Relaxed surfaces of NbAl12 (R-3)

Miller indices refer to the conventional cell with roughly a = 10.2 Å, c = 6.9 Å. A slab's termination, or an adsorbate's site, needn't be the most stable one. Unless it was free, the lattice is the bulk crystal's, which may come from another functional.

A (4-3-11) slab (48 Al and 4 Nb atoms), relaxed in RPBE:
52
Lattice="7.6093 0 0 2.9519 12.2021 0 0 0 22.0102" pbc="T T F"
Al 5.644 6.732 7.33
Al 1.716 0.206 7.444
Al 6.169 3.932 7.429
Al 5.213 9.595 7.439
Al 10.1 10.507 7.44
Al 7.359 11.453 7.423
Al 6.674 1.164 7.478
Al 3.999 2.082 7.478
Al 1.273 3.088 7.489
Al 8.436 5.817 7.519
Al 2.967 7.67 7.507
Al 7.838 8.62 7.453
Nb 3.528 4.888 7.677
Al 3.356 0.513 9.845
Al 0.667 1.503 9.834
Al 5.607 2.358 9.841
Al 7.709 4.273 9.834
Al 7.269 7.117 9.823
Al 9.472 8.958 9.814
Al 4.097 10.914 9.841
Al 8.961 11.718 9.765
Al 2.913 3.351 9.854
Al 5.064 5.315 9.871
Al 2.371 6.148 9.865
Al 4.599 8.158 9.855
Nb 6.789 9.918 9.866
Nb 7.151 2.786 12.144
Al 3.959 6.557 12.145
Al 8.875 7.389 12.139
Al 4.979 0.986 12.245
Al 2.234 1.79 12.17
Al 4.467 3.746 12.196
Al 1.731 4.546 12.155
Al 6.67 5.587 12.187
Al 6.23 8.431 12.177
Al 3.417 9.353 12.156
Al 8.332 10.346 12.169
Al 5.663 11.201 12.176
Al 2.974 12.191 12.165
Nb 2.802 7.816 14.333
Al 3.363 5.034 14.503
Al 5.503 6.887 14.492
Al 5.058 9.616 14.521
Al 9.94 10.622 14.532
Al 7.266 11.54 14.532
Al 1.662 0.296 14.566
Al 6.581 1.251 14.587
Al 3.84 2.197 14.57
Al 1.117 3.109 14.571
Al 6.102 4.084 14.558
Al 7.77 8.773 14.582
Al 8.295 5.972 14.68

A (4-3-11) slab with N added as an adsorbate (48 Al, 1 N and 4 Nb atoms), relaxed in RPBE with the first 26 atoms held:
53
Lattice="7.6093 0 0 2.9519 12.2021 0 0 0 22.0102" pbc="T T F"
Al 5.644 6.732 6.08
Al 1.716 0.206 6.194
Al 6.674 1.164 6.228
Al 3.999 2.082 6.228
Al 1.273 3.088 6.239
Al 6.169 3.932 6.179
Al 7.838 8.62 6.203
Al 5.213 9.595 6.189
Al 10.1 10.507 6.19
Al 7.359 11.453 6.173
Al 8.436 5.817 6.269
Al 2.967 7.67 6.257
Nb 3.528 4.888 6.427
Al 8.961 11.718 8.515
Al 3.356 0.513 8.595
Al 0.667 1.503 8.584
Al 5.607 2.358 8.591
Al 2.913 3.351 8.604
Al 7.709 4.273 8.584
Al 5.064 5.315 8.621
Al 2.371 6.148 8.615
Al 7.269 7.117 8.573
Al 4.599 8.158 8.605
Al 9.472 8.958 8.564
Nb 6.789 9.918 8.616
Al 4.097 10.914 8.591
Al 2.25 1.756 10.908
Nb 7.144 2.782 10.907
Al 4.441 3.764 10.945
Al 1.707 4.55 10.875
Al 6.645 5.588 10.926
Al 3.993 6.568 10.923
Al 8.892 7.374 10.888
Al 3.441 9.335 10.899
Al 8.34 10.339 10.923
Al 5.676 11.187 10.938
Al 2.97 12.174 10.903
Al 4.977 0.977 10.981
Al 6.233 8.408 10.96
Nb 2.782 7.836 13.094
Al 1.247 2.958 13.19
Al 3.198 4.995 13.244
Al 1.729 0.205 13.322
Al 6.645 1.214 13.321
Al 3.907 2.19 13.33
Al 6.026 3.959 13.259
Al 7.797 8.938 13.343
Al 5.084 9.622 13.315
Al 10.011 10.633 13.28
Al 7.337 11.61 13.274
Al 5.368 6.938 13.423
Al 8.352 6.178 13.599
N 6.62 5.632 13.83

A (4-3-11) slab with N added as an adsorbate (48 Al, 1 N and 4 Nb atoms), relaxed in RPBE with the first 26 atoms held:
53
Lattice="7.6093 0 0 2.9519 12.2021 0 0 0 22.0102" pbc="T T F"
Al 5.644 6.732 6.08
Al 1.716 0.206 6.194
Al 6.674 1.164 6.228
Al 3.999 2.082 6.228
Al 1.273 3.088 6.239
Al 6.169 3.932 6.179
Al 7.838 8.62 6.203
Al 5.213 9.595 6.189
Al 10.1 10.507 6.19
Al 7.359 11.453 6.173
Al 8.436 5.817 6.269
Al 2.967 7.67 6.257
Nb 3.528 4.888 6.427
Al 8.961 11.718 8.515
Al 3.356 0.513 8.595
Al 0.667 1.503 8.584
Al 5.607 2.358 8.591
Al 2.913 3.351 8.604
Al 7.709 4.273 8.584
Al 5.064 5.315 8.621
Al 2.371 6.148 8.615
Al 7.269 7.117 8.573
Al 4.599 8.158 8.605
Al 9.472 8.958 8.564
Nb 6.789 9.918 8.616
Al 4.097 10.914 8.591
Al 2.237 1.806 10.939
Nb 7.162 2.772 10.891
Al 1.73 4.562 10.924
Al 3.951 6.564 10.894
Al 8.847 7.37 10.896
Al 6.2 8.456 10.923
Al 3.403 9.344 10.903
Al 8.323 10.328 10.922
Al 5.653 11.202 10.931
Al 2.962 12.172 10.878
Al 4.925 0.991 10.96
Al 4.477 3.757 10.961
Al 6.651 5.591 10.961
Nb 2.75 7.815 13.076
Al 6.524 1.193 13.212
Al 5.488 6.957 13.224
Al 1.633 0.299 13.297
Al 3.801 2.276 13.342
Al 3.424 5.074 13.277
Al 7.721 8.782 13.328
Al 5.011 9.644 13.276
Al 9.921 10.612 13.266
Al 7.246 11.566 13.255
Al 1.125 3.139 13.389
Al 6.097 4.086 13.356
Al 8.318 6.079 13.752
N 7.699 4.421 14.266
